Relaxed structures from a DFT study of Sc on Si's site at the extrinsic stacking fault on (111) in Si (Fd-3m)

They can include metastable forms, forms that only their symmetry keeps from distorting, and reference structures, such as a clean host or a free molecule. Many lattices were held, and may come from another functional. Learned potentials proposed many of the starting structures, and made any amorphous part.

A periodic cell with the fault and a point defect at one site (1 Sc and 239 Si atoms, charge -1), relaxed in r2SCAN:
240
Lattice="11.54 -6.6626 0 0 13.3252 0 0 0 31.4439" pbc="T T T"
Si 5.961 3.442 2.247
Si 9.584 -3.326 2.342
Si 3.843 -0.206 2.254
Si 0.001 0.001 2.339
Si 7.686 0.002 2.339
Si 11.519 0.026 2.343
Si 9.648 3.334 2.343
Si 1.737 3.435 2.253
Si 3.844 6.656 2.339
Si 7.711 6.689 2.343
Si 1.911 9.965 2.343
Si 5.781 9.964 2.343
Si 7.692 -4.44 3.122
Si 11.491 -4.433 3.115
Si 5.78 -1.154 3.114
Si 9.611 -1.107 3.119
Sc 3.854 2.231 3.147
Si 7.739 2.23 3.114
Si 1.889 5.585 3.114
Si 5.801 5.588 3.114
Si 9.618 5.554 3.119
Si 0 8.884 3.122
Si 3.846 8.878 3.119
Si 1.907 12.17 3.114
Si 1.924 -1.109 5.477
Si 5.765 -1.108 5.476
Si 9.612 -1.109 5.477
Si 0.002 2.221 5.477
Si 7.687 2.221 5.476
Si 11.538 2.22 5.481
Si 1.922 5.547 5.477
Si 5.767 5.547 5.476
Si 9.617 5.553 5.477
Si 3.845 8.879 5.477
Si 7.692 8.883 5.481
Si 3.843 2.219 5.743
Si 9.618 -5.551 6.264
Si 7.687 -2.219 6.264
Si 11.536 -2.221 6.262
Si 1.898 1.096 6.319
Si 5.79 1.097 6.318
Si 9.611 1.113 6.264
Si 7.693 4.442 6.262
Si 3.845 4.466 6.318
Si 1.921 7.768 6.264
Si 5.769 7.768 6.264
Si 0.002 11.106 6.264
Si 3.845 11.102 6.261
Si 7.694 -2.222 8.623
Si 11.538 -2.223 8.619
Si 9.616 1.107 8.623
Si 7.691 4.44 8.619
Si 11.535 4.441 8.623
Si 1.923 7.774 8.623
Si 5.766 7.774 8.623
Si 9.614 7.769 8.623
Si 3.845 11.104 8.619
Si 1.891 1.091 8.656
Si 5.799 1.091 8.656
Si 3.845 4.476 8.656
Si 5.769 -3.331 9.405
Si 9.616 -3.334 9.405
Si 3.845 -0.001 9.405
Si 7.711 -0.012 9.438
Si 1.922 3.33 9.405
Si 5.768 3.33 9.405
Si 9.614 3.328 9.405
Si 0 6.661 9.405
Si 3.845 6.684 9.438
Si 7.689 6.661 9.405
Si 11.519 6.65 9.438
Si 1.92 9.994 9.405
Si 5.769 -3.332 11.759
Si 9.616 -3.334 11.759
Si 3.845 -0.003 11.758
Si 7.705 -0.009 11.781
Si 1.92 3.331 11.758
Si 5.769 3.33 11.757
Si 9.614 3.329 11.76
Si -0.001 6.661 11.759
Si 3.845 6.676 11.781
Si 7.69 6.661 11.76
Si 11.525 6.653 11.781
Si 1.921 9.994 11.759
Si 11.537 -4.445 12.55
Si 5.77 -1.112 12.55
Si 3.845 2.219 12.544
Si 7.692 2.218 12.55
Si 11.538 2.219 12.547
Si 1.922 5.552 12.55
Si 5.768 5.552 12.55
Si 7.692 8.882 12.547
Si 1.92 12.213 12.55
Si 9.625 -1.117 12.561
Si 9.605 5.545 12.561
Si 3.845 8.893 12.561
Si 11.538 -4.443 14.922
Si 5.769 -1.112 14.922
Si 9.62 -1.115 14.929
Si 3.845 2.219 14.917
Si 7.692 2.219 14.922
Si 11.538 2.219 14.921
Si 9.611 5.548 14.929
Si 1.922 5.551 14.922
Si 5.769 5.551 14.922
Si 3.845 8.887 14.929
Si 7.692 8.882 14.921
Si 1.922 12.213 14.922
Si 5.77 -3.331 15.712
Si 9.615 -3.335 15.712
Si 3.845 -0.001 15.707
Si 7.693 -0.002 15.708
Si 1.922 3.33 15.707
Si 5.768 3.329 15.707
Si 9.615 3.327 15.712
Si 0.001 6.662 15.712
Si 3.845 6.662 15.708
Si 7.689 6.662 15.712
Si 11.537 6.66 15.709
Si 1.92 9.994 15.712
Si 5.77 -3.332 18.06
Si 9.616 -3.334 18.06
Si 3.845 -0.001 18.056
Si 7.692 -0.001 18.058
Si 1.922 3.33 18.056
Si 5.769 3.33 18.056
Si 9.615 3.329 18.06
Si 0 6.662 18.061
Si 3.845 6.661 18.058
Si 7.691 6.662 18.06
Si 11.539 6.661 18.058
Si 1.921 9.993 18.06
Si 3.845 -2.221 18.846
Si 7.693 -2.222 18.846
Si 1.923 1.109 18.843
Si 5.768 1.109 18.843
Si 9.616 1.108 18.846
Si -0.001 4.44 18.846
Si 3.845 4.439 18.843
Si 7.691 4.44 18.846
Si 11.538 4.44 18.846
Si 1.923 7.772 18.846
Si 5.768 7.772 18.846
Si 9.615 7.771 18.846
Si 3.846 -2.221 21.218
Si 7.692 -2.222 21.217
Si 1.924 1.11 21.214
Si 5.767 1.11 21.215
Si 9.615 1.109 21.217
Si -0.001 4.44 21.218
Si 3.845 4.438 21.215
Si 7.692 4.44 21.219
Si 11.539 4.44 21.217
Si 1.922 7.772 21.217
Si 5.769 7.772 21.217
Si 9.615 7.772 21.217
Si 9.616 -3.333 22.006
Si 0.002 0 21.999
Si 3.846 0 22.007
Si 7.69 0.001 22
Si 1.923 3.33 22.007
Si 5.768 3.33 22.007
Si 9.616 3.33 22.006
Si -0.001 6.662 22.006
Si 3.846 6.658 22
Si 7.692 6.662 22.006
Si 1.922 9.993 22.006
Si 5.769 9.993 22.006
Si 0.004 0.002 24.347
Si 7.687 0.002 24.348
Si 3.846 6.656 24.348
Si 9.615 -3.332 24.358
Si 3.846 0 24.36
Si 11.538 0 24.358
Si 1.923 3.33 24.36
Si 5.769 3.33 24.36
Si 9.616 3.331 24.358
Si 7.693 6.662 24.358
Si 1.922 9.992 24.358
Si 5.769 9.992 24.358
Si 11.539 -4.443 25.14
Si 5.77 -1.111 25.141
Si 9.608 -1.107 25.13
Si 3.846 2.22 25.147
Si 7.693 2.219 25.141
Si 1.923 5.552 25.141
Si 5.769 5.552 25.141
Si 9.624 5.556 25.129
Si -0.001 8.883 25.144
Si 3.846 8.873 25.131
Si 7.692 8.883 25.144
Si 1.922 12.214 25.14
Si 11.538 -4.441 27.494
Si 5.767 -1.112 27.494
Si 9.601 -1.103 27.479
Si 3.846 2.22 27.503
Si 7.693 2.222 27.494
Si 1.921 5.551 27.494
Si 5.771 5.551 27.494
Si 9.631 5.56 27.478
Si -0.001 8.883 27.499
Si 3.845 8.867 27.479
Si 7.692 8.883 27.499
Si 1.923 12.213 27.494
Si 9.618 -5.551 28.282
Si 7.689 -2.221 28.282
Si 11.52 -2.21 28.252
Si 1.921 1.109 28.286
Si 5.77 1.109 28.286
Si 9.614 1.112 28.283
Si 3.846 4.443 28.286
Si 7.713 4.453 28.25
Si 1.922 7.77 28.283
Si 5.77 7.77 28.283
Si 0.002 11.105 28.282
Si 3.845 11.082 28.252
Si 9.615 -5.552 30.64
Si 7.691 -2.222 30.64
Si 11.521 -2.211 30.595
Si 1.922 1.11 30.642
Si 5.768 1.11 30.642
Si 9.615 1.111 30.64
Si 3.845 4.441 30.642
Si 7.71 4.452 30.593
Si 1.921 7.772 30.64
Si 5.77 7.772 30.64
Si -0.001 11.103 30.64
Si 3.845 11.084 30.596
Si 9.616 -3.329 31.424
Si -0.001 0 31.426
Si 3.845 -0.039 31.384
Si 7.691 0 31.426
Si 11.537 -0.002 31.424
Si 9.614 3.334 31.424
Si 1.888 3.35 31.382
Si 5.804 3.351 31.379
Si 3.845 6.662 31.426
Si 7.694 6.66 31.424
Si 1.925 9.993 31.424
Si 5.766 9.993 31.424

A periodic cell with the fault and a point defect at one site (1 Sc and 239 Si atoms, charge -1), relaxed in r2SCAN:
240
Lattice="11.54 -6.6626 0 0 13.3252 0 0 0 31.4439" pbc="T T T"
Sc 11.537 -6.659 0.008
Si 5.769 -3.33 2.337
Si 9.619 -3.336 2.336
Si 3.845 0 2.336
Si 7.695 -0.001 2.341
Si 1.924 3.327 2.336
Si 5.775 3.332 2.337
Si 9.621 3.334 2.335
Si 0.002 6.658 2.337
Si 3.849 6.662 2.341
Si 7.699 6.663 2.336
Si 1.922 9.996 2.336
Si 0.003 -0.001 2.606
Si 7.694 -4.442 3.121
Si 5.768 -1.109 3.124
Si 9.619 -1.116 3.124
Si 3.85 2.221 3.121
Si 7.699 2.223 3.124
Si 1.925 5.547 3.124
Si 5.776 5.554 3.124
Si 0.002 8.881 3.121
Si 3.845 8.885 3.124
Si 1.949 -1.125 3.179
Si 0.002 2.247 3.179
Si 9.596 5.538 3.179
Si 7.696 -4.443 5.478
Si 1.957 -1.13 5.517
Si 5.773 -1.115 5.483
Si 9.621 -1.109 5.483
Si 3.848 2.219 5.478
Si 7.692 2.221 5.483
Si 0.002 2.256 5.517
Si 5.771 5.548 5.483
Si 9.587 5.533 5.516
Si 1.923 5.553 5.483
Si 0.002 8.883 5.478
Si 3.852 8.883 5.483
Si 9.619 -5.553 6.265
Si 3.868 -2.233 6.301
Si 7.698 -2.222 6.265
Si 1.925 1.109 6.265
Si 5.771 1.108 6.265
Si 9.618 1.112 6.265
Si 3.847 4.441 6.265
Si 7.676 4.429 6.301
Si 0.002 4.464 6.301
Si 1.927 7.774 6.265
Si 5.773 7.77 6.265
Si 0.002 11.104 6.265
Si 9.617 -5.553 8.619
Si 3.861 -2.229 8.646
Si 7.697 -2.223 8.621
Si 1.927 1.11 8.62
Si 5.771 1.108 8.621
Si 9.619 1.111 8.621
Si 3.847 4.44 8.621
Si 7.683 4.433 8.646
Si 0.002 4.455 8.646
Si 1.926 7.773 8.621
Si 5.773 7.771 8.621
Si 0.002 11.102 8.619
Si 5.782 -3.338 9.419
Si 9.619 -3.332 9.409
Si 0.002 -0.001 9.402
Si 3.85 -0.001 9.409
Si 7.696 -0.001 9.405
Si 1.926 3.331 9.409
Si 5.763 3.325 9.419
Si 9.618 3.33 9.409
Si 0.002 6.673 9.419
Si 3.849 6.661 9.405
Si 7.695 6.661 9.409
Si 1.926 9.992 9.409
Si 5.777 -3.336 11.767
Si 9.618 -3.333 11.76
Si 0.002 -0.001 11.755
Si 3.849 -0.001 11.76
Si 7.695 -0.001 11.758
Si 1.926 3.33 11.76
Si 5.766 3.327 11.767
Si 9.619 3.329 11.76
Si 0.002 6.668 11.767
Si 3.849 6.661 11.758
Si 7.695 6.662 11.76
Si 1.925 9.992 11.76
Si 1.925 -1.111 12.546
Si 5.773 -1.112 12.547
Si 9.619 -1.111 12.547
Si 0.002 2.219 12.546
Si 7.695 2.219 12.547
Si 1.925 5.552 12.547
Si 5.771 5.551 12.547
Si 9.619 5.551 12.546
Si 3.849 8.882 12.547
Si 7.699 -4.445 12.554
Si 3.846 2.218 12.553
Si 0.002 8.886 12.553
Si 7.696 -4.443 14.922
Si 1.925 -1.111 14.918
Si 5.772 -1.111 14.919
Si 9.618 -1.112 14.919
Si 0.002 2.219 14.918
Si 3.848 2.219 14.922
Si 7.695 2.22 14.919
Si 1.925 5.551 14.919
Si 5.772 5.552 14.919
Si 9.619 5.551 14.918
Si 0.002 8.883 14.922
Si 3.848 8.882 14.919
Si 5.772 -3.332 15.707
Si 9.619 -3.333 15.707
Si 0.002 -0.001 15.707
Si 3.848 -0.001 15.707
Si 7.695 -0.001 15.707
Si 1.925 3.33 15.707
Si 5.772 3.33 15.707
Si 9.618 3.331 15.707
Si 0.002 6.662 15.707
Si 3.848 6.662 15.707
Si 7.696 6.661 15.707
Si 1.925 9.993 15.707
Si 5.772 -3.332 18.056
Si 9.618 -3.333 18.055
Si 0.002 -0.001 18.057
Si 3.848 0 18.055
Si 7.695 -0.001 18.056
Si 1.926 3.33 18.055
Si 5.772 3.331 18.056
Si 9.62 3.33 18.055
Si 0.002 6.661 18.056
Si 3.849 6.662 18.056
Si 7.696 6.663 18.055
Si 1.924 9.993 18.055
Si 9.619 -5.553 18.845
Si 3.846 -2.221 18.838
Si 7.695 -2.222 18.843
Si 1.925 1.109 18.845
Si 5.772 1.109 18.843
Si 9.618 1.109 18.843
Si 0.002 4.439 18.838
Si 3.848 4.441 18.843
Si 7.697 4.442 18.838
Si 1.925 7.772 18.843
Si 5.772 7.772 18.843
Si 0.002 11.104 18.845
Si 9.619 -5.553 21.218
Si 3.843 -2.219 21.206
Si 7.694 -2.221 21.215
Si 1.925 1.109 21.218
Si 5.773 1.11 21.215
Si 9.619 1.109 21.215
Si 0.002 4.435 21.206
Si 3.849 4.441 21.215
Si 7.7 4.444 21.206
Si 1.925 7.771 21.215
Si 5.771 7.773 21.215
Si 0.002 11.104 21.218
Si 5.764 -3.327 21.992
Si 9.619 -3.331 22.003
Si 0.002 -0.001 22.01
Si 3.849 -0.001 22.003
Si 7.695 -0.001 22.006
Si 1.925 3.331 22.003
Si 5.78 3.335 21.992
Si 9.618 3.33 22.003
Si 0.002 6.653 21.992
Si 3.849 6.662 22.006
Si 7.695 6.661 22.003
Si 1.926 9.993 22.003
Si 5.757 -3.324 24.339
Si 5.786 3.339 24.339
Si 0.002 6.645 24.339
Si 9.616 -3.333 24.355
Si 0.001 -0.001 24.364
Si 3.848 0.001 24.355
Si 7.695 -0.001 24.359
Si 1.927 3.33 24.355
Si 9.62 3.329 24.355
Si 3.848 6.662 24.359
Si 7.694 6.664 24.355
Si 1.923 9.992 24.355
Si 7.675 -4.431 25.111
Si 1.927 -1.112 25.147
Si 5.77 -1.109 25.142
Si 9.618 -1.114 25.142
Si 0.002 2.222 25.147
Si 3.868 2.231 25.111
Si 7.698 2.221 25.142
Si 1.926 5.549 25.142
Si 5.774 5.553 25.142
Si 9.617 5.55 25.147
Si 0.002 8.86 25.111
Si 3.846 8.883 25.142
Si 7.677 -4.432 27.453
Si 1.924 -1.111 27.502
Si 5.772 -1.11 27.5
Si 9.617 -1.112 27.5
Si 0.001 2.22 27.502
Si 3.865 2.23 27.454
Si 7.696 2.219 27.5
Si 1.926 5.551 27.5
Si 5.771 5.552 27.5
Si 9.619 5.552 27.502
Si 0.002 8.863 27.454
Si 3.847 8.882 27.5
Si 9.583 -5.533 28.241
Si 1.959 1.129 28.242
Si 0.002 11.064 28.243
Si 3.848 -2.221 28.285
Si 7.693 -2.224 28.284
Si 5.771 1.112 28.284
Si 9.621 1.109 28.284
Si 0.002 4.441 28.285
Si 3.85 4.439 28.284
Si 7.695 4.441 28.285
Si 1.922 7.772 28.284
Si 5.772 7.775 28.284
Si 9.429 -5.444 30.553
Si 3.844 -2.219 30.642
Si 7.675 -2.195 30.646
Si 5.803 1.114 30.646
Si 9.606 1.08 30.646
Si 2.109 1.215 30.555
Si 0.001 4.436 30.642
Si 7.699 4.443 30.642
Si 3.867 4.467 30.646
Si 1.937 7.743 30.646
Si 5.739 7.777 30.646
Si 0.002 10.893 30.556
Si 5.768 -3.33 31.422
Si 9.586 -3.296 31.417
Si 3.895 0.009 31.418
Si 7.695 0 31.426
Si 5.775 3.333 31.422
Si 9.605 3.286 31.417
Si 1.957 3.365 31.417
Si 0.001 6.657 31.422
Si 3.848 6.662 31.426
Si 7.648 6.672 31.417
Si 1.939 9.948 31.417
